Relaxed structures from a DFT study of Pd on Si's site in Si3N4 (P63/m)

They can include metastable forms and reference structures, such as a clean host or a free molecule. Learned potentials proposed many of the starting structures, and made any amorphous part.

A periodic cell (N96PdSi71, net moment 2 μB), relaxed in HSE06:
168
Lattice="0 -13.1593 0 11.3963 -6.5797 0 -3.7988 6.5797 11.6104" pbc="T T T"
N 8.62 -15.328 0.729
Si 5.383 -14.68 0.722
Si 10.029 -14.322 0.731
N 5.2 -12.957 0.722
N 1.367 -11.194 0.721
N 8.972 -11.175 0.741
Si -0.219 -10.501 0.728
Si 7.38 -10.476 0.743
N 0.004 -8.789 0.731
N 4.819 -8.795 0.687
Si 1.596 -8.109 0.722
Si 9.177 -8.091 0.733
Si 6.161 -7.709 0.659
N 1.413 -6.383 0.72
N 8.982 -6.371 0.726
N 5.175 -4.483 0.673
Si 3.565 -3.873 0.706
N 1.024 -2.179 0.718
N 3.782 -2.166 0.725
Si 2.408 -1.137 0.721
N 7.571 -8.744 0.777
N 5.967 -6.629 1.946
Si 5.972 -4.952 2.14
N 10.369 -17.597 2.185
Si 7.815 -15.805 2.183
N 6.225 -15.116 2.178
N 2.373 -13.358 2.174
N 10.021 -13.378 2.175
Si 5.166 -12.018 2.175
Si 9.826 -11.663 2.172
Si 2.204 -11.636 2.17
N 3.794 -10.976 2.157
N 6.59 -11.025 2.185
Si 4.028 -9.263 2.152
N 2.441 -8.554 2.168
N 10.059 -8.528 2.173
Si 1.395 -5.438 2.173
Si 8.941 -5.421 2.167
N 0.012 -4.396 2.176
N 2.786 -4.402 2.168
N 7.593 -4.356 2.184
Si 0.236 -2.687 2.17
Pd 6.449 -7.678 3.518
N 8.625 -15.305 3.63
Si 5.386 -14.678 3.631
Si 10.043 -14.313 3.633
N 5.191 -12.957 3.63
N 8.993 -11.287 3.634
N 1.374 -11.186 3.621
Si 7.404 -10.63 3.65
Si -0.214 -10.498 3.626
N 0.015 -8.787 3.629
N 4.859 -8.849 3.602
Si 1.612 -8.113 3.625
N 1.424 -6.386 3.625
N 8.867 -6.423 3.62
N 5.18 -4.555 3.634
Si 3.583 -3.897 3.629
N 1.036 -2.188 3.624
N 3.795 -2.184 3.626
Si 2.421 -1.145 3.621
Si 9.286 -8.123 3.651
N 7.792 -8.967 3.763
Si 5.162 -12.023 5.09
Si 2.21 -11.632 5.071
N 3.801 -10.966 5.084
N 6.589 -11.048 5.102
Si 4.05 -9.25 5.08
N 2.454 -8.549 5.076
N -1.371 -6.801 5.094
Si 1.395 -5.441 5.079
Si 8.931 -5.427 5.09
Si -1.565 -5.087 5.094
Si 5.999 -4.996 5.108
N 0.016 -4.397 5.078
N 2.785 -4.405 5.084
N 7.601 -4.345 5.073
Si 0.253 -2.689 5.086
Si 7.818 -2.64 5.081
N -1.3 -1.928 5.108
N 6.23 -1.949 5.083
N 2.382 -0.198 5.068
N -1.029 2.136 5.063
N 6.169 -6.663 5.272
N 8.622 -15.323 6.538
N 5.185 -12.963 6.542
N 1.37 -11.191 6.517
N 8.98 -11.19 6.527
Si -0.218 -10.504 6.519
Si 7.39 -10.489 6.535
N 0.01 -8.791 6.525
N 4.838 -8.775 6.547
N 7.603 -8.772 6.544
Si 1.605 -8.112 6.526
Si 9.193 -8.096 6.54
Si -1.361 -7.743 6.542
N 1.416 -6.386 6.531
N 8.999 -6.375 6.535
Si 3.577 -3.889 6.543
N 1.045 -2.191 6.535
N 3.793 -2.18 6.528
Si 5.387 -1.522 6.538
Si 2.422 -1.142 6.518
Si 6.216 -7.72 6.575
N 5.175 -4.532 6.566
Si 5.173 -12.009 7.985
N 3.796 -10.97 7.986
N 6.58 -10.994 7.984
Si 4.016 -9.258 7.989
N 2.432 -8.552 7.983
N -1.4 -6.786 7.985
N 6.176 -6.778 8.032
Si 1.38 -5.432 7.981
Si -1.59 -5.063 7.982
Si 5.999 -5.054 7.996
N 0 -4.393 7.973
N 2.775 -4.404 7.99
N 7.594 -4.385 7.986
Si 0.215 -2.681 7.974
Si 7.807 -2.671 7.984
N -1.367 -1.969 7.984
N 6.226 -1.961 7.989
N 2.379 -0.197 7.961
Si -2.428 1.153 7.984
Si 2.204 1.525 7.97
N -1.026 2.172 7.973
Si 7.38 -10.488 9.435
N -0.003 -8.768 9.432
N 4.819 -8.761 9.445
N 7.593 -8.774 9.443
Si 1.592 -8.099 9.431
Si -1.383 -7.732 9.436
N 1.413 -6.376 9.433
N -2.431 -4.609 9.428
Si 3.582 -3.904 9.443
N 1.019 -2.185 9.418
N 3.791 -2.188 9.439
Si -2.212 -1.523 9.432
Si 5.384 -1.518 9.438
Si 2.408 -1.15 9.401
N -2.393 0.202 9.433
N 5.2 0.204 9.436
N 1.366 1.986 9.41
Si -0.219 2.678 9.421
N -2.786 4.408 9.436
Si 6.213 -7.732 9.459
N 5.167 -4.601 9.451
N 2.36 -0.187 10.824
Si 5.166 -12.005 10.881
N 3.794 -10.963 10.885
N 6.573 -10.994 10.887
Si 4.007 -9.25 10.891
N 2.428 -8.537 10.884
N -1.424 -6.78 10.88
N 6.19 -6.781 10.905
Si 1.379 -5.428 10.885
Si -1.598 -5.06 10.878
Si 6.001 -5.058 10.896
N -0.007 -4.399 10.867
N 2.779 -4.4 10.898
N 7.592 -4.388 10.889
Si 0.204 -2.689 10.861
Si 7.803 -2.674 10.884
N -1.375 -1.978 10.877
N 6.214 -1.967 10.895
Si -2.425 1.151 10.882
Si 2.196 1.542 10.864
N -1.032 2.181 10.872

A periodic cell (N96PdSi71, charge -1, net moment 3 μB), relaxed in HSE06:
168
Lattice="0 -13.1593 0 11.3963 -6.5797 0 -3.7988 6.5797 11.6104" pbc="T T T"
N 8.616 -15.321 0.733
Si 5.369 -14.697 0.74
Si 10.025 -14.308 0.737
N 1.358 -11.197 0.734
N 8.993 -11.177 0.747
Si -0.212 -10.473 0.742
N 0.009 -8.767 0.748
N 7.587 -8.781 0.73
N 4.805 -8.748 0.727
Si 1.599 -8.1 0.724
Si 9.178 -8.104 0.716
Si 6.21 -7.733 0.719
N 1.418 -6.38 0.72
N 8.999 -6.371 0.719
N 5.181 -4.577 0.731
Si 3.583 -3.915 0.712
N 1.022 -2.174 0.732
N 3.783 -2.209 0.719
Si 2.419 -1.153 0.73
N 5.102 -13.001 0.772
Si 7.383 -10.516 0.78
N 10.373 -17.565 2.184
Si 7.809 -15.83 2.18
N 6.223 -15.132 2.186
N 2.378 -13.365 2.181
N 9.992 -13.361 2.189
Si 5.174 -12.017 2.193
Si 2.208 -11.642 2.177
Si 9.812 -11.635 2.19
N 3.798 -10.967 2.183
N 6.585 -11.012 2.243
Si 4.011 -9.255 2.177
N 2.426 -8.556 2.177
N 10.022 -8.547 2.171
N 6.189 -6.782 2.172
Si 1.378 -5.433 2.17
Si 8.975 -5.431 2.175
Si 6.014 -5.057 2.17
N 0.007 -4.387 2.192
N 2.783 -4.422 2.153
N 7.603 -4.386 2.171
Si 0.211 -2.672 2.177
N 8.613 -15.33 3.631
Si 5.385 -14.682 3.638
Si 10.015 -14.311 3.635
N 1.372 -11.189 3.625
N 8.98 -11.184 3.646
Si -0.213 -10.49 3.631
N -0.005 -8.777 3.637
N 7.597 -8.778 3.633
N 4.816 -8.749 3.627
Si 1.587 -8.104 3.624
Si 9.187 -8.106 3.624
Si 6.221 -7.733 3.622
N 1.398 -6.385 3.613
N 9.004 -6.382 3.623
N 5.182 -4.605 3.614
Si 3.592 -3.916 3.594
N 1.017 -2.173 3.628
N 3.796 -2.198 3.616
Si 2.418 -1.155 3.629
N 5.194 -12.962 3.65
Si 7.389 -10.495 3.661
N 2.788 -4.432 5.013
Si 5.175 -12.01 5.093
Si 2.21 -11.636 5.074
N 3.801 -10.964 5.08
N 6.574 -10.987 5.103
Si 4.011 -9.25 5.078
N 2.423 -8.556 5.073
N -1.42 -6.785 5.083
N 6.198 -6.782 5.068
Si 1.378 -5.438 5.068
Si 8.974 -5.432 5.073
Si -1.585 -5.061 5.092
Si 6.012 -5.057 5.07
N 0.004 -4.388 5.085
N 7.604 -4.387 5.061
Si 0.214 -2.676 5.079
Si 7.806 -2.672 5.082
N -1.371 -1.974 5.074
N 6.222 -1.967 5.09
N 2.385 -0.202 5.078
N -1.018 2.16 5.076
N 8.62 -15.334 6.527
N 5.196 -12.95 6.549
N 1.379 -11.158 6.514
N 8.959 -11.195 6.535
Si -0.218 -10.495 6.525
Si 7.388 -10.473 6.537
N -0.017 -8.79 6.533
N 7.608 -8.767 6.518
N 4.817 -8.741 6.525
Si 1.57 -8.118 6.519
Si 9.198 -8.1 6.528
Si -1.381 -7.733 6.532
Si 6.228 -7.73 6.521
N 1.305 -6.422 6.489
N 9.017 -6.379 6.523
N 5.194 -4.597 6.512
Si 3.584 -3.936 6.476
N 1.007 -2.168 6.528
N 3.787 -2.2 6.523
Si 5.378 -1.523 6.546
Si 2.411 -1.153 6.532
N 2.673 -4.519 7.736
Si 1.317 -5.462 7.945
N 7.626 -4.385 7.945
Si 5.188 -11.972 7.982
N 3.8 -10.943 7.979
N 6.571 -10.939 7.98
Si 4.009 -9.227 7.981
N 2.419 -8.536 7.977
N -1.428 -6.788 7.986
N 6.216 -6.79 7.963
Si -1.622 -5.066 7.993
Si 6.026 -5.061 7.976
N -0.045 -4.394 7.994
Si 0.215 -2.691 7.98
Si 7.815 -2.676 7.979
N -1.368 -1.969 7.983
N 6.248 -1.942 7.984
N 2.321 -0.161 7.956
Si -2.411 1.15 7.974
Si 2.205 1.556 7.968
N -1.002 2.156 7.979
Si 7.37 -10.465 9.442
N -0.005 -8.772 9.432
N 7.599 -8.759 9.437
N 4.814 -8.724 9.434
Si 1.583 -8.087 9.434
Si -1.385 -7.736 9.436
Si 6.224 -7.707 9.434
N 1.361 -6.376 9.435
N 5.311 -4.651 9.435
N -2.466 -4.625 9.439
Pd 3.469 -3.812 9.434
N 1.033 -2.181 9.433
N 3.831 -1.896 9.431
Si -2.205 -1.517 9.431
Si 5.445 -1.439 9.436
Si 2.375 -1.063 9.431
N -2.387 0.205 9.428
N 5.303 0.286 9.439
N 1.386 2.005 9.428
Si -0.208 2.676 9.426
N -2.775 4.393 9.435
Si 5.188 -11.972 10.895
N 3.801 -10.944 10.886
N 6.571 -10.939 10.906
Si 4.009 -9.227 10.887
N 2.42 -8.535 10.892
N -1.428 -6.788 10.887
N 6.216 -6.79 10.906
Si 1.316 -5.462 10.926
Si -1.624 -5.066 10.885
Si 6.026 -5.06 10.894
N -0.046 -4.394 10.881
N 7.626 -4.385 10.921
Si 0.214 -2.691 10.886
Si 7.815 -2.676 10.891
N -1.369 -1.97 10.88
N 6.247 -1.942 10.887
N 2.322 -0.162 10.905
Si -2.411 1.15 10.882
Si 2.207 1.556 10.889
N -1.002 2.156 10.871
N 2.673 -4.521 11.131

A periodic cell (N96PdSi71, charge -2, net moment 2 μB), relaxed in HSE06:
168
Lattice="0 -13.1593 0 11.3963 -6.5797 0 -3.7988 6.5797 11.6104" pbc="T T T"
Si 6.212 -7.723 0.65
N 8.615 -15.313 0.735
Si 5.385 -14.675 0.73
Si 10.027 -14.316 0.744
N 5.199 -12.955 0.721
N 1.359 -11.197 0.716
N 8.976 -11.189 0.745
Si -0.222 -10.492 0.725
Si 7.387 -10.475 0.743
N -0.002 -8.781 0.719
N 4.818 -8.776 0.702
N 7.606 -8.77 0.681
Si 1.589 -8.107 0.718
Si 9.191 -8.092 0.73
N 1.417 -6.379 0.72
N 9.04 -6.366 0.722
N 5.178 -4.477 0.676
Si 3.579 -3.874 0.714
N 1.036 -2.193 0.709
N 3.785 -2.162 0.729
Si 2.407 -1.14 0.72
N 6.247 -6.597 1.816
N 3.782 -10.991 2.131
Si 6.022 -4.999 2.122
N 10.371 -17.562 2.178
Si 7.82 -15.791 2.194
N 6.229 -15.1 2.183
N 2.36 -13.367 2.173
N 10.034 -13.372 2.184
Si 5.172 -12.001 2.174
Si 9.819 -11.655 2.187
Si 2.201 -11.641 2.168
N 6.587 -11.015 2.177
Si 4.013 -9.264 2.179
N 2.408 -8.566 2.155
N 10.084 -8.51 2.156
Si 1.397 -5.434 2.176
Si 8.95 -5.421 2.178
N 0.014 -4.395 2.174
N 2.794 -4.406 2.172
N 7.619 -4.325 2.193
Si 0.23 -2.681 2.165
N 8.622 -15.272 3.637
Si 5.385 -14.665 3.632
Si 10.048 -14.302 3.643
N 5.183 -12.949 3.63
N 8.978 -11.293 3.635
N 1.368 -11.19 3.622
Si -0.216 -10.488 3.627
Si 7.412 -10.504 3.631
N 4.708 -8.863 3.631
N 7.78 -8.9 3.624
N 0.013 -8.776 3.635
Si 1.617 -8.116 3.63
Si 9.227 -8.111 3.625
Pd 6.252 -7.522 3.628
N 1.434 -6.383 3.629
N 9.006 -6.371 3.629
N 5.199 -4.592 3.631
Si 3.612 -3.916 3.629
N 1.039 -2.203 3.62
N 3.801 -2.192 3.625
Si 2.418 -1.16 3.616
Si 5.172 -12.002 5.086
Si 2.2 -11.642 5.075
N 3.781 -10.992 5.124
N 6.586 -11.014 5.084
Si 4.012 -9.265 5.083
N 2.408 -8.566 5.106
N -1.362 -6.793 5.104
Si 1.397 -5.434 5.081
Si 8.951 -5.419 5.08
Si -1.578 -5.076 5.083
Si 6.022 -4.998 5.141
N 0.013 -4.396 5.078
N 2.796 -4.408 5.087
N 7.62 -4.324 5.077
Si 0.228 -2.682 5.076
Si 7.821 -2.63 5.08
N -1.314 -1.931 5.093
N 6.229 -1.94 5.081
N 2.359 -0.208 5.057
N -1.025 2.18 5.077
N 6.241 -6.597 5.44
N 8.616 -15.307 6.542
N 5.2 -12.956 6.539
N 1.359 -11.194 6.525
N 8.972 -11.194 6.526
Si -0.221 -10.49 6.528
Si 7.383 -10.475 6.519
Si 1.591 -8.106 6.543
Si 9.189 -8.092 6.52
Si -1.367 -7.733 6.548
N 1.414 -6.379 6.538
N 9.04 -6.365 6.536
Si 3.581 -3.876 6.546
N 1.036 -2.199 6.529
N 3.785 -2.165 6.516
Si 5.384 -1.517 6.535
Si 2.405 -1.144 6.505
N -0.001 -8.778 6.557
N 4.818 -8.777 6.56
N 7.604 -8.769 6.571
Si 6.21 -7.722 6.607
N 5.181 -4.475 6.588
N 2.368 -0.199 7.942
Si 5.175 -12.006 7.983
N 3.791 -10.973 8.003
N 6.579 -10.989 7.979
Si 4.012 -9.258 7.998
N 2.425 -8.551 7.998
N -1.405 -6.78 7.993
Si 1.378 -5.427 7.984
Si -1.597 -5.057 7.978
Si 5.997 -5.068 7.996
N -0.006 -4.394 7.972
N 2.774 -4.404 7.991
N 7.595 -4.39 7.987
Si 0.206 -2.682 7.97
Si 7.804 -2.675 7.98
N -1.372 -1.969 7.978
N 6.23 -1.953 7.985
Si -2.421 1.153 7.981
Si 2.2 1.523 7.974
N -1.028 2.186 7.984
N 6.157 -6.788 8.087
Si 7.377 -10.482 9.43
N -0.003 -8.765 9.446
Si 1.592 -8.097 9.443
Si -1.383 -7.731 9.438
N 1.407 -6.373 9.436
N -2.434 -4.607 9.428
Si 3.587 -3.905 9.443
N 1.016 -2.196 9.41
N 3.795 -2.192 9.402
Si -2.212 -1.522 9.426
Si 5.386 -1.518 9.433
Si 2.405 -1.159 9.376
N -2.383 0.204 9.433
N 5.207 0.205 9.434
N 1.367 1.982 9.418
Si -0.213 2.679 9.43
N -2.78 4.404 9.429
N 4.814 -8.774 9.464
N 7.592 -8.772 9.455
Si 6.205 -7.738 9.489
N 5.171 -4.599 9.458
N 2.356 -0.211 10.78
Si 5.173 -12.009 10.888
N 3.791 -10.976 10.899
N 6.57 -10.982 10.88
Si 4.002 -9.264 10.906
N 2.43 -8.534 10.892
N -1.426 -6.776 10.88
N 6.192 -6.78 10.924
Si 1.379 -5.423 10.888
Si -1.597 -5.053 10.878
Si 6.002 -5.058 10.902
N -0.006 -4.391 10.862
N 2.783 -4.409 10.893
N 7.596 -4.389 10.885
Si 0.213 -2.675 10.875
Si 7.807 -2.676 10.878
N -1.376 -1.975 10.873
N 6.23 -1.964 10.88
Si -2.42 1.153 10.883
Si 2.194 1.508 10.879
N -1.028 2.184 10.879

A periodic cell (N96PdSi71, net moment 2 μB), relaxed in DD-r2SCAN (24.8% exact exchange):
168
Lattice="0 -13.1054 0 11.3496 -6.5527 0 -3.7832 6.5527 11.5686" pbc="T T T"
N 8.582 -15.266 0.728
Si 5.36 -14.615 0.721
Si 9.986 -14.265 0.729
N 5.177 -12.901 0.721
N 1.363 -11.149 0.719
N 8.937 -11.13 0.74
Si -0.216 -10.459 0.726
Si 7.352 -10.434 0.742
N 0.003 -8.753 0.73
N 4.798 -8.758 0.686
Si 1.589 -8.073 0.72
Si 9.139 -8.055 0.731
Si 6.135 -7.68 0.655
N 1.407 -6.354 0.719
N 8.945 -6.342 0.724
N 5.155 -4.467 0.672
Si 3.553 -3.858 0.705
N 1.018 -2.172 0.716
N 3.767 -2.157 0.723
Si 2.396 -1.134 0.72
N 7.541 -8.708 0.775
N 5.951 -6.604 1.938
Si 4.009 -9.223 2.146
Si 5.948 -4.934 2.132
N 10.328 -17.524 2.178
Si 7.78 -15.738 2.177
N 6.197 -15.052 2.171
N 2.363 -13.305 2.167
N 9.98 -13.325 2.168
Si 5.146 -11.965 2.168
Si 2.196 -11.591 2.163
Si 9.787 -11.617 2.165
N 6.563 -10.978 2.178
N 3.778 -10.93 2.151
N 2.429 -8.517 2.161
N 10.018 -8.49 2.165
Si 1.391 -5.413 2.167
Si 8.903 -5.396 2.16
N 0.012 -4.377 2.169
N 2.776 -4.382 2.162
N 7.561 -4.336 2.176
Si 0.233 -2.675 2.163
Pd 6.423 -7.648 3.51
N 8.587 -15.243 3.619
Si 5.362 -14.614 3.619
Si 10 -14.257 3.621
N 5.169 -12.901 3.618
N 8.958 -11.242 3.622
N 1.37 -11.141 3.609
Si 7.376 -10.588 3.637
Si -0.211 -10.455 3.614
N 0.014 -8.751 3.617
N 4.835 -8.809 3.591
Si 1.605 -8.077 3.613
Si 9.248 -8.087 3.638
N 1.417 -6.357 3.613
N 8.824 -6.395 3.608
N 5.16 -4.538 3.621
Si 3.571 -3.881 3.617
N 1.03 -2.181 3.612
N 3.779 -2.175 3.614
Si 2.409 -1.143 3.609
N 7.763 -8.933 3.742
N -1.024 2.128 5.046
Si 5.142 -11.971 5.073
Si 2.202 -11.586 5.054
N 6.563 -11 5.084
N 3.785 -10.92 5.067
Si 4.031 -9.21 5.063
N 2.442 -8.513 5.059
N -1.365 -6.775 5.076
Si 1.391 -5.416 5.062
Si 8.895 -5.402 5.072
Si -1.557 -5.068 5.077
Si 5.974 -4.975 5.092
N 0.015 -4.378 5.061
N 2.775 -4.385 5.067
N 7.568 -4.326 5.057
Si 0.249 -2.677 5.069
Si 7.783 -2.628 5.064
N -1.298 -1.919 5.089
N 6.201 -1.939 5.066
N 2.372 -0.199 5.051
N 6.14 -6.636 5.259
N 8.584 -15.261 6.516
N 5.164 -12.907 6.519
N 1.365 -11.146 6.495
N 8.945 -11.145 6.504
Si -0.215 -10.461 6.496
Si 7.362 -10.446 6.513
N 0.01 -8.755 6.502
N 4.815 -8.741 6.526
N 7.571 -8.735 6.521
Si 1.597 -8.076 6.504
Si 9.154 -8.06 6.517
Si -1.357 -7.713 6.519
N 1.41 -6.357 6.509
N 8.96 -6.346 6.512
N 5.155 -4.514 6.544
Si 3.564 -3.873 6.521
N 1.038 -2.183 6.512
N 3.777 -2.17 6.505
Si 5.363 -1.512 6.515
Si 2.409 -1.139 6.496
Si 6.187 -7.691 6.555
N -0.001 -4.375 7.946
Si 0.211 -2.669 7.946
N 2.369 -0.198 7.933
Si 2.195 1.517 7.942
N -1.021 2.165 7.945
Si 5.153 -11.957 7.957
N 3.78 -10.925 7.959
N 6.554 -10.946 7.956
Si 3.996 -9.219 7.962
N 2.419 -8.515 7.956
N -1.395 -6.76 7.957
N 6.149 -6.752 8.005
Si 1.376 -5.407 7.954
Si -1.583 -5.044 7.954
Si 5.975 -5.035 7.969
N 2.765 -4.384 7.963
N 7.562 -4.366 7.958
Si 7.771 -2.659 7.956
N -1.364 -1.959 7.956
N 6.197 -1.952 7.961
Si -2.417 1.151 7.957
Si 7.352 -10.445 9.402
N -0.003 -8.732 9.399
N 4.796 -8.726 9.413
N 7.561 -8.738 9.41
Si 1.584 -8.063 9.399
Si -1.38 -7.702 9.403
Si 6.185 -7.702 9.427
N 1.406 -6.346 9.401
N -2.42 -4.591 9.395
N 5.147 -4.583 9.419
Si 3.569 -3.888 9.41
N 1.012 -2.177 9.385
N 3.775 -2.178 9.406
Si -2.204 -1.513 9.399
Si 5.36 -1.508 9.404
Si 2.396 -1.147 9.367
N -2.384 0.204 9.4
N 5.178 0.206 9.403
N 1.362 1.978 9.377
Si -0.216 2.667 9.388
N -2.777 4.389 9.402
Si 5.146 -11.953 10.843
N 3.777 -10.918 10.847
N 6.548 -10.947 10.848
N 2.416 -8.5 10.846
N -1.418 -6.754 10.842
Si 1.375 -5.403 10.847
Si -1.591 -5.041 10.84
N -0.007 -4.38 10.829
Si 0.2 -2.677 10.823
Si 7.768 -2.662 10.846
N -1.372 -1.968 10.838
N 2.35 -0.188 10.786
Si -2.413 1.148 10.844
Si 2.187 1.534 10.825
N -1.026 2.174 10.834
Si 3.987 -9.211 10.853
N 6.164 -6.756 10.868
Si 5.977 -5.039 10.858
N 2.769 -4.38 10.86
N 7.561 -4.369 10.851
N 6.187 -1.958 10.856

A periodic cell (N96PdSi71, charge -1, net moment 3 μB), relaxed in DD-r2SCAN (24.8% exact exchange):
168
Lattice="0 -13.1054 0 11.3496 -6.5527 0 -3.7832 6.5527 11.5686" pbc="T T T"
N 8.578 -15.261 0.731
Si 5.345 -14.635 0.738
Si 9.982 -14.253 0.735
N 1.354 -11.153 0.732
N 8.957 -11.134 0.745
Si -0.209 -10.432 0.739
N 0.008 -8.733 0.745
N 4.783 -8.715 0.725
N 7.555 -8.746 0.727
Si 1.591 -8.066 0.721
Si 9.139 -8.069 0.713
Si 6.182 -7.705 0.717
N 1.412 -6.353 0.718
N 8.961 -6.344 0.717
N 5.161 -4.56 0.729
Si 3.571 -3.901 0.71
N 1.015 -2.168 0.73
N 3.766 -2.202 0.717
Si 2.406 -1.152 0.728
N 5.081 -12.947 0.771
Si 7.354 -10.475 0.78
N 2.773 -4.403 2.146
N 10.332 -17.493 2.176
Si 7.774 -15.766 2.172
N 6.195 -15.071 2.179
N 2.368 -13.314 2.174
N 9.951 -13.31 2.182
Si 5.153 -11.967 2.187
Si 2.199 -11.598 2.169
Si 9.772 -11.592 2.182
N 6.559 -10.967 2.236
N 3.781 -10.924 2.176
Si 3.992 -9.218 2.17
N 2.413 -8.522 2.169
N 9.978 -8.512 2.164
N 6.163 -6.758 2.164
Si 1.374 -5.41 2.162
Si 8.94 -5.408 2.167
Si 5.989 -5.04 2.163
N 0.007 -4.37 2.185
N 7.572 -4.369 2.164
Si 0.206 -2.663 2.17
N 8.575 -15.27 3.618
Si 5.361 -14.621 3.626
Si 9.972 -14.256 3.623
N 5.172 -12.908 3.639
N 1.368 -11.145 3.613
N 8.944 -11.141 3.634
Si 7.361 -10.454 3.649
Si -0.21 -10.449 3.619
N -0.005 -8.742 3.624
N 4.794 -8.716 3.615
N 7.565 -8.743 3.62
Si 1.578 -8.07 3.611
Si 9.148 -8.072 3.612
Si 6.193 -7.705 3.609
N 1.391 -6.359 3.6
N 8.966 -6.355 3.61
N 5.163 -4.589 3.602
Si 3.579 -3.902 3.581
N 1.01 -2.167 3.616
N 3.779 -2.191 3.604
Si 2.406 -1.154 3.617
Si 1.373 -5.415 5.05
N 2.778 -4.415 4.995
N 7.572 -4.37 5.044
Si 5.155 -11.96 5.076
Si 2.202 -11.593 5.056
N 3.784 -10.921 5.062
N 6.549 -10.942 5.086
Si 3.991 -9.212 5.06
N 2.411 -8.521 5.055
N -1.414 -6.761 5.066
N 6.172 -6.758 5.05
Si 8.939 -5.409 5.056
Si -1.579 -5.044 5.074
Si 5.988 -5.04 5.052
N 0.003 -4.372 5.067
Si 0.21 -2.667 5.061
Si 7.771 -2.662 5.064
N -1.368 -1.966 5.056
N 6.193 -1.96 5.072
N 2.375 -0.205 5.06
N -1.013 2.152 5.058
N 8.581 -15.274 6.503
N 5.174 -12.896 6.526
N 8.924 -11.152 6.512
N 1.375 -11.114 6.491
Si -0.215 -10.454 6.502
Si 7.359 -10.432 6.514
N -0.018 -8.755 6.51
N 4.795 -8.708 6.502
N 7.577 -8.733 6.495
Si 1.562 -8.083 6.496
Si 9.159 -8.065 6.505
Si -1.378 -7.705 6.509
Si 6.2 -7.701 6.498
N 1.3 -6.395 6.465
N 8.98 -6.352 6.5
N 5.173 -4.581 6.489
Si 3.571 -3.921 6.451
N 1 -2.162 6.505
N 3.771 -2.193 6.501
Si 5.354 -1.516 6.523
Si 2.398 -1.151 6.509
N 2.661 -4.499 7.705
N 2.407 -8.501 7.949
N 6.191 -6.766 7.935
Si 1.312 -5.44 7.916
Si 6.001 -5.044 7.948
N 7.594 -4.369 7.917
N 2.309 -0.164 7.928
Si -2.4 1.146 7.946
Si 2.196 1.547 7.94
Si 5.168 -11.922 7.954
N 3.784 -10.9 7.951
N 6.546 -10.894 7.952
Si 3.99 -9.189 7.953
N -1.423 -6.765 7.958
Si -1.616 -5.049 7.964
N -0.046 -4.378 7.965
Si 0.211 -2.682 7.951
Si 7.779 -2.667 7.951
N -1.364 -1.96 7.955
N 6.219 -1.935 7.956
N -0.997 2.148 7.951
Si 7.342 -10.424 9.409
N -0.006 -8.737 9.398
N 4.792 -8.691 9.401
N 7.568 -8.724 9.403
Si 1.575 -8.052 9.401
Si -1.382 -7.708 9.403
Si 6.196 -7.679 9.401
N 1.356 -6.348 9.402
N -2.455 -4.609 9.406
N 5.29 -4.635 9.401
Pd 3.452 -3.797 9.401
N 1.031 -2.18 9.4
N 3.815 -1.885 9.398
Si -2.197 -1.509 9.398
Si 5.421 -1.431 9.402
Si 2.364 -1.061 9.397
N -2.377 0.206 9.394
N 5.281 0.286 9.405
N 1.382 1.996 9.395
Si -0.205 2.664 9.392
N -2.766 4.372 9.401
N 3.785 -10.9 10.847
Si 3.99 -9.189 10.848
N -1.423 -6.764 10.848
Si -1.617 -5.049 10.846
N -0.047 -4.378 10.843
Si 0.211 -2.682 10.848
N -1.365 -1.961 10.841
N 6.219 -1.935 10.849
Si -2.4 1.146 10.843
N -0.996 2.147 10.832
Si 5.168 -11.922 10.856
N 6.546 -10.894 10.867
N 2.407 -8.5 10.853
N 6.19 -6.766 10.867
Si 1.311 -5.44 10.888
Si 6.002 -5.043 10.854
N 7.594 -4.369 10.881
Si 7.78 -2.667 10.852
N 2.311 -0.164 10.867
Si 2.198 1.547 10.85
N 2.661 -4.501 11.095
